Relaxed structures: amorphous SiO2/HfO2 with an oxide layer of 50% Mo and 50% V

Each slab has the added oxide between SiO2 below and HfO2 above. Learned potentials melted, quenched and relaxed it. DFT then relaxed only its middle, for up to 12 steps.

A slab (Hf24Mo4O118Si24V4), relaxed in r2SCAN:
174
Lattice="10.5 0 0 0 10.5 0 0 0 30" pbc="T T F"
O 3.533 9.895 5.032
O 1.272 0.677 5.121
O 3.287 2.171 5.088
O 3.229 7.18 5.381
O 9.991 2.781 5.475
Si 2.821 0.724 5.635
O 2.45 4.68 5.599
O 9.232 0.253 5.824
O 5.011 3.895 5.776
Si 0.002 1.269 5.882
O 7.404 2.807 5.931
Si 3.462 3.5 5.995
Si 3.416 8.642 6.062
Si 2.376 6.126 6.293
Si 8.826 3.444 6.403
O 8.62 5.064 6.502
O 0.836 6.633 6.455
Si 6.089 3.212 6.779
O 1.993 8.897 6.858
O 7.237 9.408 6.95
O 4.726 8.61 6.996
Si 8.752 9.887 7.124
O 3.221 0.674 7.241
O 6.768 6.92 7.195
O 9.786 8.64 7.296
O 0.48 1.343 7.441
Si 0.744 7.982 7.385
O 5.498 1.942 7.601
O 3.233 3.182 7.594
Si 7.53 5.58 7.617
Si 6.188 8.374 7.613
O 6.457 4.384 7.83
O 3.021 6.167 7.808
O 9.069 2.975 7.945
Si 3.953 1.817 8.143
O 8.807 0.345 8.443
Si 9.789 1.639 8.502
O 1.131 7.587 8.92
O 8.239 5.761 9.054
Si 2.499 6.751 9.234
O 6.086 8.482 9.213
O 3.782 1.708 9.714
O 3.666 7.635 9.883
O 10.346 1.808 10.019
O 2.135 5.596 10.31
O 7.597 3.437 10.353
Si 8.358 4.876 10.396
Si 4.946 8.463 10.366
O 9.93 4.641 10.703
O 4.503 9.947 10.7
Si 4.355 0.995 11.049
O 8.383 8.671 11.219
O 5.812 1.62 11.354
Si 7.221 2.378 11.547
Si 10.083 1.478 11.601
Mo 0.813 5.517 11.64
O 7.739 5.791 11.602
O 8.451 1.314 11.711
O 5.62 7.829 11.7
O 0.658 0.334 12.063
O 0.38 7.081 12.075
Mo 7.445 7.586 12.097
O 3.249 1.114 12.218
O 10.465 2.61 12.698
O 7.022 3.358 12.812
Si 2.017 0.367 12.986
O 1.545 4.756 12.967
O 2.38 9.32 13.361
O 9.42 4.828 13.467
O 7.729 7.861 13.732
Si 7.925 4.167 13.862
Si 10.134 3.433 14.057
O 1.888 1.067 14.443
O 6.963 5.251 14.547
O 8.676 3.009 14.742
O 1.996 7.066 14.653
O 0.078 9.043 14.671
V 1.829 8.591 14.918
O 8.248 10.455 14.909
O 0.718 3.253 15.217
O 3.281 3.973 15.288
Si 1.251 1.804 15.744
O 3.582 9.091 15.71
V 9.516 9.983 15.71
Si 6.435 5.274 16.055
O 10.462 0.894 16.189
O 5.048 6.159 16.167
O 5.088 1.034 16.263
O 5.664 3.786 16.305
O 10.158 6.482 16.324
Mo 3.673 4.94 16.593
O 6.203 8.898 16.78
Mo 4.78 9.821 16.765
O 1.324 8.571 16.927
O 2.247 1.918 16.987
O 2.221 5.754 17.07
O 9.044 8.909 17.099
O 7.362 1.889 17.224
O 7.528 5.465 17.152
V 5.817 2.371 17.336
V 10.351 7.616 17.377
O 3.87 4.259 18.375
O 4.053 9.823 18.441
O 4.593 1.864 18.701
O 6.432 3.492 18.829
O 9.11 7.109 18.826
O 6.581 0.143 18.949
O 1.054 7.122 18.895
Hf 2.389 1.964 18.997
O 1.356 3.713 18.988
O 6.61 7.178 19.048
O 1.553 0.137 19.052
O 9.089 0.193 19.104
O 8.953 3.601 19.077
O 3.656 7.13 19.079
Hf 7.651 5.334 19.163
Hf 2.343 8.774 19.237
Hf 7.687 8.925 19.208
Hf 2.333 5.479 19.296
Hf 7.818 1.83 19.407
Hf 5.073 0.202 20.379
Hf 5.008 3.515 20.379
Hf 5.134 7.144 20.45
Hf 10.471 0.183 20.525
Hf 10.367 3.656 20.502
O 0.971 1.936 20.616
O 6.125 5.271 20.552
Hf 10.223 7.117 20.552
O 0.909 8.833 20.707
O 6.148 8.954 20.672
O 3.597 1.9 20.848
O 6.272 1.886 20.818
O 0.916 5.444 20.782
O 3.617 5.202 20.872
O 8.866 5.465 20.902
O 8.836 8.784 20.891
O 3.602 9.035 20.864
O 9.014 1.892 21.015
O 4.785 0.136 22.573
O 10.036 0.127 22.587
O 4.786 3.634 22.574
O 10.038 3.628 22.59
O 4.787 7.135 22.57
O 10.038 7.131 22.59
O 2.258 0.131 22.769
O 7.51 0.14 22.78
O 2.26 3.634 22.772
O 7.512 3.637 22.779
O 2.257 7.133 22.767
O 7.514 7.138 22.779
Hf 3.377 1.883 23.055
Hf 8.628 1.887 23.074
Hf 3.376 5.386 23.054
Hf 8.629 5.386 23.075
Hf 3.376 8.883 23.052
Hf 8.628 8.889 23.073
Hf 0.796 0.129 24.167
Hf 6.037 0.139 24.162
Hf 0.797 3.63 24.169
Hf 6.038 3.637 24.162
Hf 0.796 7.131 24.169
Hf 6.038 7.138 24.159
O 4.747 1.89 24.53
O 10.005 1.88 24.543
O 4.745 5.391 24.528
O 10.001 5.379 24.547
O 4.746 8.888 24.526
O 10.001 8.887 24.546
O 1.947 1.88 24.586
O 7.188 1.89 24.596
O 1.944 5.385 24.587
O 7.186 5.388 24.591
O 1.945 8.878 24.587
O 7.186 8.89 24.592

A slab (Hf24Mo4O118Si24V4), relaxed in r2SCAN:
174
Lattice="10.5 0 0 0 10.5 0 0 0 30" pbc="T T F"
O 6.418 1.572 5.111
O 6.151 4.342 5.137
O 4.098 6.416 5.112
O 1.29 6.825 5.156
O 8.534 3.008 5.284
O 9.166 7.465 5.256
O 7.341 9.453 5.418
O 0.769 2.7 5.683
Si 6.956 3.012 5.68
O 10.021 4.987 5.746
Si 5.498 5.743 5.744
O 6.619 6.899 5.688
O 4.811 10.078 5.676
Si 6.309 0.128 5.87
Si 10.364 6.546 5.886
Si 2.75 7.057 5.851
Si 7.791 7.989 5.971
O 2.642 0.963 6.141
Si 9.867 3.431 6.091
O 2.774 8.665 6.082
Si 3.431 10.082 6.505
Si 2.055 2.389 6.639
O 3.116 3.634 6.66
O 2.64 6.227 7.245
O 6.863 2.955 7.314
O 5.06 5.32 7.251
O 6.517 0.387 7.455
O 10.346 6.828 7.498
Si 3.524 4.917 7.604
O 8.091 8.083 7.579
O 9.66 3.035 7.666
O 3.594 10.123 8.111
O 1.585 2.335 8.197
Si 6.589 1.735 8.341
Si 9.029 7.041 8.418
O 8.13 5.674 8.592
O 5.079 2.105 8.871
Si 0.136 2.631 8.896
O 3.613 4.376 9.154
O 10.15 1.257 9.578
O 7.572 1.623 9.593
Si 3.556 9.535 9.587
Si 4.826 3.445 9.722
O 6.221 4.212 9.786
O 4.075 7.985 9.768
O 9.599 7.445 9.873
Si 7.245 5.436 9.961
O 8.629 9.712 9.994
O 0.009 3.769 10.052
O 2.043 9.841 10.073
Si 8.773 0.772 10.253
O 6.31 6.686 10.421
O 4.52 10.386 10.578
Si 4.896 7.256 11.004
Si 9.38 8.636 10.956
O 8.318 4.999 11.088
O 1.831 7.282 11.192
O 4.577 2.879 11.268
Si 9.782 4.383 11.39
Si 1.592 10.087 11.612
O 4.021 6.054 11.709
O 0.174 9.3 11.7
O 8.764 0.918 11.854
O 1.397 1.158 12.038
O 0.253 5.492 12.01
O 8.337 8.163 12.067
O 5.177 8.407 12.143
Si 4.492 9.887 12.138
O 2.257 3.973 12.182
Mo 2.112 5.973 12.209
O 9.532 3.259 12.543
O 2.903 9.676 12.539
O 5.299 0.555 12.909
Mo 5.175 2.515 12.929
O 7.029 2.457 12.932
Si 8.601 2.029 12.998
V 1.974 2.511 13.072
O 5.342 4.163 13.596
Si 8.341 7.947 13.67
O 3.61 2.181 13.812
O 2.019 6.473 13.896
O 7.239 6.838 14.025
O 9.852 7.667 14.106
O 1.057 2.723 14.321
O 7.878 9.393 14.362
O 8.861 1.417 14.482
Hf 6.041 5.572 14.968
Hf 0.426 6.605 15.383
Mo 7.892 0.246 15.618
O 6.412 1.025 15.664
O 10.193 4.886 15.732
O 5.073 7.346 15.82
O 7.379 4.671 15.91
O 4.502 4.766 16.065
O 9.308 7.127 16.665
O 7.081 9.075 16.819
O 1.62 7.12 16.866
O 2.852 9.552 16.994
O 8.726 0.373 17.198
Hf 8.869 5.153 17.199
V 5.814 7.977 17.177
O 2.36 3.836 17.43
O 1.446 1.336 17.551
V 3.892 4.455 17.593
O 6.746 6.744 17.797
V 2.68 0.31 18.108
Hf 2.718 7.85 18.236
Hf 8.528 8.042 18.26
O 4.241 0.926 18.366
O 10.478 4.647 18.413
O 4.808 3.421 18.548
O 7.817 3.892 18.567
O 3.75 5.995 18.565
O 4.789 8.543 18.552
Hf 1.074 2.962 18.822
O 10.044 9.147 18.949
O 8.868 6.352 19.116
O 9.78 2.109 19.169
Hf 8.891 0.402 19.399
O 2.245 9.579 19.422
O 7.349 9.223 19.612
O 2.386 1.867 19.908
O 1.738 7.12 19.949
O 7.322 1.525 20.046
Hf 4.261 2.107 20.132
Mo 7.985 3.256 20.192
Hf 10.496 5.694 20.199
O 1.688 4.506 20.257
Hf 5.546 9.057 20.461
Hf 3.312 5.64 20.617
Hf 0.7 9.029 20.697
O 10.034 0.144 21.015
O 4.778 0.289 20.967
O 4.254 3.961 21.014
O 9.543 4.043 20.977
O 4.548 7.391 21.001
O 6.779 4.035 21.053
O 10.04 7.488 21.114
O 3.08 2.161 22.687
O 8.33 2.161 22.69
O 3.08 5.663 22.687
O 8.33 5.662 22.689
O 3.081 9.161 22.686
O 8.331 9.159 22.689
O 0.358 2.158 22.889
O 5.609 2.16 22.885
O 0.358 5.658 22.887
O 5.609 5.66 22.884
O 0.359 9.159 22.886
O 5.609 9.161 22.883
Hf 4.498 0.411 23.171
Hf 9.748 0.406 23.174
Hf 4.497 3.911 23.17
Hf 9.746 3.908 23.175
Hf 4.497 7.41 23.169
Hf 9.746 7.408 23.174
Hf 1.834 2.158 24.274
Hf 7.083 2.159 24.274
Hf 1.834 5.657 24.274
Hf 7.083 5.659 24.274
Hf 1.835 9.157 24.273
Hf 7.082 9.159 24.273
O 3.131 0.41 24.643
O 8.38 0.409 24.647
O 3.129 3.91 24.642
O 8.379 3.911 24.648
O 3.13 7.41 24.645
O 8.38 7.41 24.649
O 0.689 0.407 24.699
O 5.938 0.411 24.696
O 0.689 3.908 24.702
O 5.938 3.911 24.698
O 0.69 7.408 24.699
O 5.939 7.411 24.696

A slab (Hf24Mo4O118Si24V4), relaxed in r2SCAN:
174
Lattice="10.5 0 0 0 10.5 0 0 0 30" pbc="T T F"
O 2.559 4.74 5.048
O 5.259 4.156 5.118
O 4.433 6.752 5.062
O 10.474 4.151 5.385
Si 4.066 5.213 5.496
O 2.59 8.597 5.495
O 5.955 1.586 5.603
O 5.133 9.379 5.558
O 7.864 3.404 5.796
O 10.284 9.016 5.773
Si 4.122 8.143 5.901
Si 6.244 3.152 5.982
Si 1.242 4.993 6
O 0.971 6.608 6.031
O 7.634 10.082 6.059
Si 6.064 0.06 6.216
Si 1.165 8.214 6.202
Si 9.262 3.897 6.46
Si 8.955 9.348 6.698
O 3.843 5.244 7.095
O 9.126 5.378 7.102
O 8.441 7.936 7.272
O 5.896 3.523 7.528
O 4.256 7.725 7.499
O 1.379 4.453 7.551
O 5.434 0.229 7.716
O 9.848 2.943 7.675
O 1.408 8.662 7.735
O 6.817 6.023 7.876
O 9.446 10.3 7.912
Si 8.358 6.497 7.952
Si 3.867 6.323 8.289
Si 0.545 3.571 8.649
Si 6.134 4.733 8.589
O 7.438 0.799 9.093
O 2.57 6.695 9.126
Si 5.843 0.68 9.198
Si 1.594 7.985 9.236
O 4.837 5.464 9.275
Si 8.728 10.408 9.373
O 1.385 2.452 9.451
O 8.745 6.448 9.468
O 0.269 4.66 9.809
O 7.103 4.48 9.928
O 5.541 2.107 9.961
O 0.401 7.308 10.115
O 2.17 9.181 10.132
O 5.23 10.021 10.139
O 8.188 9.077 10.153
O 9.666 0.74 10.373
Si 7.921 5.698 10.658
Si 0.115 5.867 10.873
Si 1.508 2.376 11.083
O 7.113 6.899 11.344
O 2.105 0.935 11.429
Si 6.179 2.275 11.484
O 7.812 2.293 11.587
O 9.193 5.418 11.607
Si 7.706 8.403 11.577
Si 2.208 9.847 11.597
Si 9.285 1.614 11.702
O 2.571 3.421 11.732
O 0.046 2.635 11.778
Si 5.186 9.991 11.77
O 5.448 3.524 12.22
O 1.055 5.934 12.213
O 6.417 9.084 12.245
O 3.691 9.544 12.212
O 5.605 0.975 12.27
O 0.955 9.378 12.506
O 8.972 8.523 12.586
O 9.35 0.593 12.945
V 3.84 3.331 12.98
Si 9.999 9.627 13.222
O 3.657 1.801 13.92
O 3.657 4.551 13.938
Mo 0.82 6.133 14.079
O 5.046 6.982 14.069
O 5.174 9.68 14.547
O 7.45 3.567 14.608
O 9.793 6.779 14.659
O 1.974 7.386 14.669
O 1.013 4.637 14.827
O 10.225 9.534 14.812
V 4.054 0.524 15.038
O 2.729 10.015 15.048
Mo 5.49 7.96 15.354
O 7.234 7.664 15.552
O 5.622 1.392 15.761
O 9.557 2.323 16.046
Hf 1.206 8.802 16.004
Mo 8.242 3.559 16.096
O 7.824 10.497 16.381
O 8.696 5.237 16.507
O 3.514 1.211 16.737
Hf 8.98 7.181 16.808
O 4.509 7.268 16.756
O 1.094 0.374 16.852
V 6.289 0.396 16.963
O 0.595 7.084 16.991
Hf 9.63 0.557 17.088
O 5.3 9.509 17.073
O 7.117 3.03 17.382
O 9.898 9.033 17.419
O 2.378 9.073 17.71
V 2.573 0.538 17.94
O 7.417 7.939 18.024
Hf 4.12 8.268 18.53
O 6.427 0.875 18.619
O 1.999 1.859 18.837
O 9.134 1.17 18.883
O 9.38 6.685 18.922
Hf 0.577 7.873 19.009
O 9.236 3.884 19.072
O 3.814 10.371 19.121
O 2.52 7.117 19.197
O 5.749 6.38 19.347
Hf 7.652 2.733 19.409
Mo 7.073 7.86 19.754
O 5.639 2.861 19.939
O 0.376 9.569 19.947
O 5.569 8.934 19.976
O 8.14 9.187 20.321
Hf 5.422 0.825 20.424
O 3.473 4.18 20.393
Hf 9.373 5.244 20.459
O 0.849 4.29 20.638
Hf 9.486 0.227 20.669
Hf 2.066 2.649 20.652
Hf 5.464 4.894 20.702
Hf 2.305 5.801 20.73
O 7.471 4.318 20.754
O 7.518 1.325 21.04
O 0.471 6.811 20.961
O 7.681 6.759 21.101
O 0.413 1.597 21.199
O 3.776 1.571 21.201
O 4.088 6.527 21.266
O 2.223 0.208 22.794
O 5.721 0.208 22.794
O 9.225 0.208 22.794
O 2.221 5.459 22.792
O 5.723 5.459 22.793
O 9.224 5.459 22.791
O 2.223 2.733 22.986
O 5.723 2.734 22.988
O 9.22 2.734 22.986
O 2.222 7.985 22.984
O 5.723 7.985 22.987
O 9.222 7.985 22.986
Hf 0.471 1.619 23.276
Hf 3.972 1.619 23.277
Hf 7.471 1.619 23.277
Hf 0.471 6.869 23.274
Hf 3.972 6.87 23.275
Hf 7.472 6.87 23.275
Hf 2.223 4.205 24.375
Hf 5.723 4.206 24.376
Hf 9.222 4.206 24.375
Hf 2.223 9.455 24.376
Hf 5.723 9.455 24.377
Hf 9.223 9.455 24.377
O 0.471 5.5 24.749
O 3.971 5.499 24.749
O 7.474 5.499 24.748
O 0.473 0.25 24.751
O 3.972 0.249 24.752
O 7.472 0.248 24.751
O 0.471 3.058 24.799
O 3.972 3.058 24.802
O 7.472 3.057 24.804
O 0.473 8.307 24.8
O 3.971 8.307 24.801
O 7.473 8.307 24.803

A slab (Hf24Mo4O118Si24V4), relaxed in r2SCAN:
174
Lattice="10.5 0 0 0 10.5 0 0 0 30" pbc="T T F"
O 8.712 0.802 5.049
O 3.571 0.845 5.216
O 0.924 1.578 5.164
O 3.072 6.178 5.205
O 9.361 3.34 5.291
O 2.744 3.464 5.305
O 6.132 10.405 5.447
O 8.337 8.736 5.49
Si 9.87 1.815 5.629
O 0.664 5.128 5.612
Si 2.43 1.911 5.733
O 8.807 6.131 5.7
O 4.128 8.732 5.675
Si 7.721 10.218 5.793
Si 2.249 4.91 5.853
Si 9.651 4.77 6.035
Si 4.583 10.281 5.974
Si 3.612 7.319 6.261
Si 8.448 7.494 6.531
O 4.711 6.505 7.139
O 9.931 1.533 7.232
O 7.008 7.413 7.225
O 2.352 7.602 7.271
O 2.51 1.845 7.36
O 7.852 10.403 7.405
O 2.392 4.998 7.478
O 4.439 0.126 7.577
O 9.295 4.494 7.607
O 9.434 7.773 7.809
O 7.606 2.42 7.901
O 6.715 4.896 7.989
Si 6.062 6.389 8
Si 8.604 1.15 8.086
Si 2.115 6.365 8.31
Si 3.667 1.329 8.379
Si 7.96 3.932 8.36
O 4.771 2.489 8.755
O 0.569 6.184 8.799
Si 10.08 7.387 9.193
O 2.96 6.534 9.612
O 5.74 6.52 9.632
O 8.825 0.842 9.672
O 0.554 8.552 9.74
O 2.953 0.905 9.762
O 9.036 3.776 9.823
Si 5.468 2.593 10.201
O 6.37 1.254 10.344
O 6.145 4.059 10.351
O 8.947 7.144 10.352
O 0.727 2.149 10.45
Si 10.45 3.589 10.707
Si 7.733 0.535 10.849
O 1.234 4.719 10.872
Si 5.456 5.48 10.895
Si 1.884 1.106 10.985
Si 2.395 5.907 11.006
O 7.714 9.425 11.013
Si 0.962 8.629 11.321
O 4.397 2.663 11.36
O 3.893 5.388 11.443
O 1.604 10.08 11.44
Si 8.631 8.201 11.59
O 1.785 7.258 11.739
O 10.067 8.691 12.141
O 9.87 3.474 12.232
O 6.241 5.772 12.263
O 7.859 1.14 12.379
O 2.402 1.669 12.424
Si 3.796 2.364 12.804
O 7.901 7.568 12.852
O 4.944 1.424 13.514
Si 7.186 6.266 13.472
O 3.532 3.711 13.623
V 9.775 4.142 13.831
O 8.314 5.144 13.843
Mo 6.727 1.054 13.904
O 0.771 5.003 14.015
O 6.823 10.016 14.544
V 2.392 4.541 14.717
O 6.395 6.656 14.826
O 9.762 2.934 14.903
O 1.095 10.296 14.934
O 7.319 2.154 15.073
O 3.076 5.851 15.25
O 2.132 3.384 15.954
O 3.723 0.825 16.311
O 9.263 0.512 16.42
O 4.892 3.2 16.385
Mo 0.497 10.464 16.501
V 6.716 6.934 16.574
O 8.84 4.428 16.802
O 8.471 7.049 16.764
Mo 3.517 2.388 16.938
Hf 8.628 2.346 17.038
O 6.087 8.309 17.302
O 1.23 1.393 17.36
O 0.55 5.647 17.354
O 0.743 8.944 17.388
O 6.308 5.676 17.552
V 9.324 5.793 17.692
O 6.962 1.847 17.803
O 3.293 4.898 17.839
Mo 1.863 5.227 18.664
O 3.595 2.297 18.781
O 9.466 2.541 18.841
O 1.188 3.619 19.074
O 9.907 7.127 19.085
O 8.508 5.102 19.156
O 2.036 7.04 19.2
O 4.735 10.368 19.258
O 10.052 10.443 19.327
O 4.741 6.888 19.353
Hf 5.827 8.652 19.38
O 2.009 10.367 19.37
Hf 6.093 1.449 19.523
Hf 0.91 1.593 19.483
Hf 0.769 8.703 19.545
O 5.592 3.493 19.66
Hf 6.208 5.409 19.767
O 7.212 10.083 19.819
O 7.186 7.311 20.074
O 2.553 5.047 20.523
Hf 8.914 3.516 20.725
Hf 8.817 0.121 20.845
O 7.637 1.872 20.8
Hf 3.78 3.325 20.758
Hf 8.929 6.654 20.811
Hf 3.394 10.434 20.826
Hf 3.414 6.953 20.859
O 2.348 1.82 20.969
O 2.229 8.639 21.102
O 9.872 8.639 21.21
O 4.818 8.67 21.246
O 4.863 1.56 21.286
O 10.167 1.74 21.253
O 7.544 4.983 21.256
O 10.181 5.083 21.288
O 4.842 5.24 21.326
O 3.711 3.391 22.933
O 8.966 3.409 22.932
O 3.717 6.88 22.939
O 8.969 6.908 22.931
O 3.71 10.403 22.942
O 8.963 10.398 22.94
O 0.988 3.402 23.134
O 6.24 3.4 23.12
O 0.996 6.903 23.131
O 6.242 6.896 23.122
O 0.989 10.399 23.147
O 6.235 10.401 23.136
Hf 5.119 1.651 23.423
Hf 10.376 1.652 23.425
Hf 5.12 5.146 23.417
Hf 10.376 5.154 23.418
Hf 5.127 8.646 23.42
Hf 10.376 8.649 23.43
Hf 2.46 3.398 24.521
Hf 7.704 3.404 24.513
Hf 2.459 6.894 24.524
Hf 7.71 6.899 24.513
Hf 2.461 10.398 24.53
Hf 7.707 10.402 24.521
O 3.75 1.651 24.899
O 6.557 1.657 24.946
O 8.996 1.658 24.887
O 3.749 5.137 24.893
O 6.555 5.151 24.942
O 8.996 5.159 24.884
O 3.751 8.642 24.887
O 6.56 8.647 24.944
O 8.999 8.65 24.896
O 1.309 1.652 24.955
O 1.306 5.152 24.951
O 1.311 8.644 24.96

A slab (Hf24Mo4O118Si24V4), relaxed in r2SCAN:
174
Lattice="10.5 0 0 0 10.5 0 0 0 31" pbc="T T F"
O 4.519 5.859 5.457
O 6.736 7.377 5.596
O 4.384 8.617 5.559
O 4.951 3.143 5.792
O 8.844 5.83 5.935
O 5.227 0.574 5.994
Si 5.155 7.275 5.98
O 8.979 3.137 6.134
O 2.621 10.382 6.246
O 0.638 4.596 6.391
Si 4.517 4.554 6.448
Si 8.043 7.101 6.531
Si 4.161 9.939 6.466
O 8.569 0.456 6.64
O 9.036 8.365 6.593
O 1.422 2.11 6.701
Si 9.541 4.578 6.65
Si 5.426 1.963 6.809
O 3.075 4.313 7.142
Si 8.461 1.982 7.155
Si 1.598 0.597 7.282
Si 1.624 3.633 7.256
O 6.899 2.22 7.375
Si 9.264 9.726 7.43
O 0.322 10.137 7.474
O 5.689 4.797 7.555
O 5.017 7.252 7.607
O 7.51 6.721 8.029
O 4.37 9.854 8.105
O 4.508 1.939 8.163
O 9.303 4.631 8.284
Si 6.006 6.187 8.328
O 9.339 2.092 8.537
O 2.257 0.732 8.76
O 1.1 3.578 8.809
Si 3.866 0.668 8.946
O 8.564 9.489 8.897
Si 10.008 3.449 9.169
O 5.828 6.128 9.901
O 4.177 0.684 10.515
Si 8.653 9.273 10.51
O 9.963 3.517 10.742
O 10.04 8.439 10.667
O 4.136 8.027 10.921
Si 4.956 6.62 11.137
O 8.527 0.24 11.201
O 1.358 6.415 11.287
O 7.571 8.359 11.331
O 3.841 5.455 11.379
Si 0.595 7.825 11.694
O 1.733 8.98 11.81
Si 4.544 0.721 12.083
O 7.901 2.688 12.056
Si 9.18 3.659 12.127
O 6.11 0.92 12.211
Si 3.256 8.588 12.191
Si 7.72 1.094 12.342
O 8.877 5.245 12.315
Si 2.57 5.931 12.26
O 5.864 6.814 12.447
Si 6.992 7.915 12.814
O 3.98 9.882 12.8
O 3.755 1.954 12.862
O 3.051 7.244 13.13
O 10.416 7.387 13.098
O 2.251 4.659 13.241
O 10.094 3.184 13.37
Si 9.315 6.263 13.514
O 6.555 9.148 13.715
O 8.242 0.674 13.8
O 5.02 4.294 13.793
O 8.027 7.164 13.839
Mo 3.569 3.49 13.881
O 9.834 5.36 14.742
Si 9.93 3.734 14.898
Hf 7.594 9.977 15.248
O 8.53 3.095 15.479
O 3.261 3.22 15.574
O 0.638 3.196 15.759
O 6.806 1.027 16.249
O 6.053 3.508 16.198
O 6.423 8.577 16.325
O 9.337 9.945 16.305
O 4.903 6.062 16.584
V 7.395 2.57 16.681
O 3.584 0.977 17.119
Hf 1.841 3.1 17.309
O 9.127 5.056 17.315
O 1.088 1.084 17.512
Mo 5.712 7.414 17.485
V 9.949 0.399 17.635
O 1.339 4.989 17.643
O 8.894 1.667 17.748
Hf 5.423 4.488 17.842
V 10.321 5.621 18.213
O 10.408 7.334 18.186
O 7.029 3.245 18.388
O 3.667 3.616 18.363
O 6.648 6.148 18.362
O 4.325 7.887 18.436
Mo 2.933 0.259 18.53
O 2.03 9.221 18.457
O 6.929 8.69 18.896
O 0.572 2.962 19.061
O 9.952 10.026 19.105
O 4.352 10.13 19.411
O 2.588 1.518 19.932
Hf 0.347 8.343 19.864
O 5.409 4.6 20.05
O 9.884 5.275 19.967
O 5.41 2.01 20.247
O 2.067 7.058 20.158
Hf 7.046 3.23 20.506
Hf 3.775 3.362 20.494
O 8.897 7.822 20.473
Hf 3.565 8.433 20.473
V 7.176 8.45 20.499
O 8.981 2.764 20.558
O 1.949 4.237 20.606
O 5.519 7.6 20.634
Mo 0.134 3.381 20.731
O 1.643 9.521 20.971
O 6.979 9.953 21.247
O 7.379 4.9 21.607
Hf 5.55 0.774 21.821
Hf 1.996 5.876 21.826
Hf 5.564 5.959 21.802
Hf 9.068 6.162 21.777
Hf 2.238 0.658 21.861
O 3.948 9.986 21.904
O 0.673 2.067 21.951
O 3.878 4.805 21.995
O 0.314 7.281 22.129
O 3.755 2.079 22.239
O 0.103 4.674 22.188
O 3.639 7.287 22.22
O 6.975 2.189 22.252
O 7.294 7.3 22.264
O 2.022 0.914 23.916
O 5.514 0.912 23.917
O 9.009 0.912 23.918
O 2.018 6.17 23.891
O 5.511 6.166 23.895
O 9.01 6.167 23.892
O 2.018 3.441 24.101
O 5.514 3.438 24.111
O 9.014 3.438 24.107
O 2.021 8.697 24.089
O 5.523 8.695 24.092
O 9.018 8.696 24.09
Hf 0.267 2.326 24.399
Hf 3.765 2.323 24.403
Hf 7.263 2.324 24.404
Hf 0.269 7.581 24.37
Hf 3.77 7.578 24.371
Hf 7.269 7.577 24.374
Hf 2.017 4.919 25.48
Hf 5.514 4.919 25.487
Hf 9.015 4.918 25.482
Hf 2.021 10.156 25.494
Hf 5.521 10.156 25.496
Hf 9.019 10.156 25.495
O 0.265 6.21 25.841
O 3.763 6.21 25.849
O 7.263 6.211 25.85
O 0.268 0.952 25.869
O 3.768 0.951 25.878
O 7.263 0.953 25.879
O 0.268 3.771 25.916
O 3.762 3.768 25.924
O 7.266 3.771 25.922
O 0.27 9.008 25.908
O 3.772 9.007 25.908
O 7.272 9.008 25.913
